Relaxed structures from a DFT study of F on O's site in SnO2 (P42/mnm)

They can include metastable forms and reference structures, such as a clean host or a free molecule. Learned potentials proposed many of the starting structures, and made any amorphous part.

A periodic cell (FO79Sn40, charge +1), relaxed in HSE06:
120
Lattice="9.5091 -4.7546 -6.3757 -4.7546 -9.5091 6.3757 -9.5091 4.7546 -6.3757" pbc="T T T"
O 0.955 -0.953 -11.101
O 1.475 -3.32 -9.558
O -1.451 -1.453 -9.563
O -3.288 1.45 -9.571
O -3.834 -5.68 -7.97
O -0.917 -3.836 -7.97
O 3.855 -3.831 -7.97
Sn -2.369 -2.383 -7.97
Sn 2.383 -2.382 -7.97
O -3.821 -0.927 -7.97
O 0.925 -0.923 -7.97
O -5.66 0.916 -7.97
O -3.338 -8.058 -6.39
O -1.471 -6.211 -6.373
O 3.3 -6.215 -6.377
Sn 0.001 -4.758 -6.376
Sn 4.762 -4.77 -6.382
Sn -4.753 -4.749 -6.381
O -3.297 -3.297 -6.376
O 1.475 -3.32 -6.381
O 6.236 -3.309 -6.403
O -6.206 -1.457 -6.376
O -1.451 -1.453 -6.376
Sn -4.739 -0.014 -6.377
O -3.288 1.45 -6.368
O -8.058 1.471 -6.376
Sn -9.429 4.674 -6.299
O -5.661 -8.605 -4.799
O -0.949 -8.582 -4.802
O 3.825 -8.592 -4.775
Sn -7.128 -7.136 -4.788
Sn -2.395 -7.12 -4.782
Sn 2.375 -7.131 -4.781
Sn 7.139 -7.132 -4.779
O -3.848 -5.676 -4.786
O 0.921 -5.674 -4.782
O 5.692 -5.676 -4.789
O -5.684 -3.838 -4.789
O -0.914 -3.824 -4.782
O 3.859 -3.842 -4.783
Sn -7.134 -2.376 -4.782
Sn -2.371 -2.377 -4.785
Sn 2.408 -2.408 -4.793
O 0.955 -0.953 -4.838
O -8.588 -0.919 -4.782
O -3.817 -0.921 -4.775
O -5.65 0.913 -4.78
Sn -7.101 2.346 -4.771
Sn 0.08 -0.081 -3.265
O -1.445 -10.97 -3.184
Sn -4.757 -9.504 -3.169
Sn -0.041 -9.468 -3.202
Sn 4.756 -9.503 -3.183
O 6.212 -8.052 -3.187
O -3.311 -8.045 -3.19
O 1.44 -8.042 -3.189
O -6.211 -6.214 -3.195
O -1.465 -6.202 -3.192
O 3.303 -6.212 -3.188
Sn -9.506 -4.759 -3.188
Sn 0 -4.756 -3.189
Sn 4.77 -4.769 -3.187
Sn -4.763 -4.747 -3.191
O -8.056 -3.303 -3.19
O -3.29 -3.295 -3.193
O 1.451 -3.284 -3.188
O -10.98 -1.457 -3.19
O -6.209 -1.46 -3.187
O -1.441 -1.43 -3.176
Sn -9.508 -0.004 -3.187
Sn -4.748 -0.016 -3.182
O -3.273 1.446 -3.16
Sn 2.264 -11.774 -1.594
O 0.868 -10.365 -1.594
O -5.681 -8.581 -1.594
O -0.952 -8.566 -1.594
O 3.817 -8.597 -1.594
Sn -7.135 -7.128 -1.594
Sn -2.393 -7.111 -1.594
Sn 2.372 -7.127 -1.594
O -8.594 -5.684 -1.594
O -3.841 -5.662 -1.594
O 0.923 -5.667 -1.594
O -10.44 -3.84 -1.594
O -5.68 -3.831 -1.594
O -0.915 -3.826 -1.594
Sn -11.882 -2.377 -1.594
Sn -7.139 -2.38 -1.594
Sn -2.374 -2.39 -1.594
Sn 2.395 -2.395 -1.594
O -8.601 -0.936 -1.594
O -3.818 -0.932 -1.594
O 0.901 -0.898 -1.594
O -1.445 -10.97 -0.004
O 3.304 -10.987 -0.027
Sn -4.757 -9.504 -0.018
Sn -0.041 -9.468 0.014
O -3.311 -8.045 0.002
O 1.44 -8.042 0.001
O -10.98 -6.204 0
O -6.211 -6.214 0.008
O -1.465 -6.202 0.004
Sn -9.506 -4.759 0
Sn 0 -4.756 0.001
Sn -4.763 -4.747 0.003
O -8.056 -3.303 0.003
O -3.29 -3.295 0.005
O -1.441 -1.43 -0.012
O 0.914 -10.431 1.58
O -5.661 -8.605 1.611
O -0.949 -8.582 1.614
Sn -7.128 -7.136 1.6
Sn -2.395 -7.12 1.594
O -8.595 -5.676 1.608
O -3.848 -5.676 1.598
O -0.914 -3.824 1.594
O -1.47 -10.959 3.188
O -3.338 -8.059 3.202
O -6.205 -6.232 3.215
F -5.691 -8.577 4.782

A periodic cell (FO79Sn40, charge +1), relaxed in DD-r2SCAN (24.3% exact exchange):
120
Lattice="9.4416 -4.7208 -6.343 -4.7208 -9.4416 6.343 -9.4416 4.7208 -6.343" pbc="T T T"
O 0.949 -0.947 -11.045
O 1.463 -3.298 -9.509
O -1.439 -1.441 -9.514
O -3.266 1.437 -9.522
O -3.803 -5.641 -7.929
O -0.912 -3.806 -7.929
O 3.827 -3.801 -7.929
Sn -2.352 -2.366 -7.929
Sn 2.367 -2.365 -7.929
O -3.792 -0.922 -7.929
O 0.921 -0.919 -7.929
O -5.622 0.913 -7.929
O -3.316 -8.002 -6.358
O 6.193 -3.29 -6.371
O -1.457 -6.165 -6.34
O 3.279 -6.169 -6.344
Sn -4.719 -4.716 -6.348
Sn 0.002 -4.724 -6.343
Sn 4.728 -4.736 -6.348
O -3.275 -3.276 -6.343
O 1.463 -3.298 -6.349
O -6.159 -1.445 -6.343
O -1.439 -1.441 -6.343
Sn -4.705 -0.013 -6.344
O -3.266 1.437 -6.336
O -8.003 1.459 -6.343
Sn -9.364 4.643 -6.268
O -5.622 -8.542 -4.774
O -0.943 -8.52 -4.777
Sn -7.076 -7.086 -4.763
Sn -2.377 -7.07 -4.758
Sn 2.359 -7.08 -4.756
Sn 7.088 -7.081 -4.754
O -3.818 -5.637 -4.761
O 0.917 -5.635 -4.757
O 5.654 -5.638 -4.764
O -5.646 -3.81 -4.765
O -0.908 -3.794 -4.757
O 3.831 -3.812 -4.759
Sn -7.083 -2.359 -4.758
Sn -2.354 -2.36 -4.76
Sn 2.39 -2.39 -4.768
O -8.524 -0.914 -4.757
O -3.788 -0.917 -4.75
O 0.949 -0.947 -4.812
O -5.611 0.909 -4.756
O 3.796 -8.53 -4.75
Sn -7.051 2.33 -4.746
O -1.432 -10.89 -3.168
Sn -4.723 -9.437 -3.153
Sn -0.039 -9.402 -3.185
Sn 4.723 -9.437 -3.166
O -3.288 -7.99 -3.174
O 1.429 -7.987 -3.173
O 6.166 -7.997 -3.171
O -6.164 -6.168 -3.179
O -1.452 -6.156 -3.176
O 3.282 -6.166 -3.171
Sn -9.438 -4.725 -3.171
Sn -4.728 -4.713 -3.174
Sn 0.001 -4.722 -3.173
Sn 4.737 -4.734 -3.17
O -8 -3.282 -3.174
O -3.269 -3.274 -3.177
O 1.439 -3.262 -3.171
O -10.898 -1.444 -3.174
O -6.163 -1.448 -3.17
O -1.43 -1.417 -3.158
Sn 0.078 -0.078 -3.246
Sn -9.44 -0.003 -3.171
Sn -4.713 -0.015 -3.166
O -3.248 1.43 -3.143
Sn 2.253 -11.696 -1.586
O 0.866 -10.295 -1.586
O -5.642 -8.518 -1.586
O -0.946 -8.504 -1.586
O 3.788 -8.535 -1.586
Sn -7.084 -7.078 -1.586
Sn -2.375 -7.061 -1.586
Sn 2.356 -7.077 -1.586
O -8.53 -5.646 -1.586
O -3.812 -5.624 -1.586
O 0.92 -5.629 -1.586
O -10.367 -3.811 -1.586
O -5.641 -3.802 -1.586
O -0.91 -3.797 -1.586
Sn -11.796 -2.359 -1.586
Sn -7.088 -2.363 -1.586
Sn -2.358 -2.373 -1.586
Sn 2.377 -2.375 -1.586
O -8.538 -0.931 -1.586
O -3.79 -0.928 -1.586
O 0.897 -0.893 -1.586
O -1.432 -10.89 -0.003
O 3.286 -10.91 -0.027
Sn -4.723 -9.437 -0.018
Sn -0.039 -9.402 0.014
O -3.288 -7.99 0.003
O 1.429 -7.987 0.001
O -10.9 -6.158 0
O -6.164 -6.168 0.007
O -1.452 -6.156 0.005
Sn -9.438 -4.725 0
Sn -4.728 -4.713 0.003
Sn 0.001 -4.722 0.002
O -8 -3.282 0.003
O -3.269 -3.274 0.005
O -1.43 -1.417 -0.013
O 0.911 -10.36 1.571
O -5.622 -8.542 1.603
O -0.943 -8.52 1.606
Sn -7.076 -7.086 1.592
Sn -2.377 -7.07 1.587
O -8.531 -5.639 1.601
O -3.818 -5.637 1.59
O -0.908 -3.794 1.586
O -1.458 -10.879 3.172
O -3.316 -8.002 3.187
O -6.156 -6.189 3.199
F -5.651 -8.515 4.757

A periodic cell (FO79Sn40, charge +1), relaxed in r2SCAN:
120
Lattice="9.5192 -4.7596 -6.4013 -4.7596 -9.5192 6.4013 -9.5192 4.7596 -6.4013" pbc="T T T"
O 0.957 -0.954 -11.146
O 1.476 -3.325 -9.596
O -1.451 -1.454 -9.602
O -3.292 1.45 -9.609
O -3.835 -5.686 -8.001
O -0.918 -3.839 -8.002
O 3.859 -3.833 -8.002
Sn -2.372 -2.386 -8.002
Sn 2.386 -2.385 -8.001
O -3.824 -0.929 -8.001
O 0.928 -0.926 -8.001
O -5.667 0.919 -8.002
O -3.343 -8.065 -6.416
O -1.47 -6.216 -6.398
O 3.304 -6.22 -6.402
Sn -4.757 -4.754 -6.406
Sn 0.001 -4.763 -6.402
Sn 4.767 -4.775 -6.407
O -3.301 -3.302 -6.402
O 1.476 -3.325 -6.407
O 6.245 -3.317 -6.429
O -6.211 -1.458 -6.401
O -1.451 -1.454 -6.402
Sn -4.744 -0.014 -6.402
O -8.068 1.472 -6.401
O -3.292 1.45 -6.394
Sn -9.44 4.681 -6.325
O 0.957 -0.954 -4.857
O -5.668 -8.613 -4.817
O -0.95 -8.591 -4.821
O 3.828 -8.601 -4.793
Sn -7.134 -7.144 -4.807
Sn -2.397 -7.128 -4.801
Sn 2.378 -7.138 -4.8
Sn 7.146 -7.139 -4.798
O -3.851 -5.683 -4.805
O 0.924 -5.68 -4.801
O 5.699 -5.683 -4.808
O -5.691 -3.842 -4.809
O -0.915 -3.826 -4.801
O 3.863 -3.844 -4.802
Sn -7.141 -2.379 -4.802
Sn -2.373 -2.379 -4.804
Sn 2.41 -2.41 -4.812
O -8.595 -0.921 -4.801
O -3.82 -0.923 -4.794
O -5.656 0.916 -4.799
Sn -7.109 2.35 -4.79
Sn 0.079 -0.079 -3.276
O -1.444 -10.981 -3.197
Sn -4.762 -9.514 -3.182
Sn -0.039 -9.479 -3.214
Sn 4.762 -9.514 -3.195
O -3.314 -8.054 -3.202
O 1.441 -8.052 -3.202
O 6.218 -8.061 -3.2
O -6.215 -6.22 -3.208
O -1.464 -6.207 -3.205
O 3.308 -6.217 -3.201
Sn -9.515 -4.764 -3.201
Sn -4.767 -4.752 -3.203
Sn 0.001 -4.761 -3.202
Sn 4.775 -4.773 -3.2
O -8.065 -3.308 -3.203
O -3.294 -3.3 -3.206
O 1.451 -3.288 -3.2
O -10.989 -1.457 -3.204
O -6.215 -1.461 -3.199
O -1.444 -1.429 -3.187
Sn -9.518 -0.003 -3.2
Sn -4.752 -0.016 -3.195
O -3.274 1.442 -3.173
Sn 2.272 -11.791 -1.6
O 0.872 -10.378 -1.6
O -5.687 -8.589 -1.6
O -0.953 -8.574 -1.6
O 3.82 -8.605 -1.6
Sn -7.142 -7.136 -1.6
Sn -2.394 -7.119 -1.6
Sn 2.375 -7.135 -1.6
O -8.601 -5.691 -1.6
O -3.844 -5.669 -1.6
O 0.926 -5.674 -1.6
O -10.451 -3.843 -1.6
O -5.686 -3.833 -1.6
O -0.917 -3.829 -1.6
Sn -11.892 -2.378 -1.6
Sn -7.146 -2.383 -1.6
Sn -2.377 -2.393 -1.6
Sn 2.397 -2.396 -1.6
O -8.609 -0.939 -1.6
O -3.822 -0.935 -1.6
O 0.904 -0.9 -1.6
O -1.444 -10.981 -0.004
O 3.313 -11 -0.027
Sn -4.762 -9.514 -0.018
Sn -0.039 -9.479 0.014
O -3.314 -8.054 0.002
O 1.441 -8.052 0.001
O -10.991 -6.209 0
O -6.215 -6.22 0.007
O -1.464 -6.207 0.005
Sn -9.515 -4.764 0
Sn -4.767 -4.752 0.003
Sn 0.001 -4.761 0.002
O -8.065 -3.308 0.003
O -3.294 -3.3 0.006
O -1.444 -1.429 -0.013
O 0.917 -10.444 1.586
O -5.668 -8.613 1.616
O -0.95 -8.591 1.62
Sn -7.134 -7.144 1.607
Sn -2.397 -7.128 1.601
O -8.602 -5.684 1.616
O -3.851 -5.683 1.605
O -0.915 -3.826 1.601
O -1.471 -10.968 3.201
O -3.343 -8.065 3.216
O -6.206 -6.241 3.228
F -5.697 -8.586 4.801
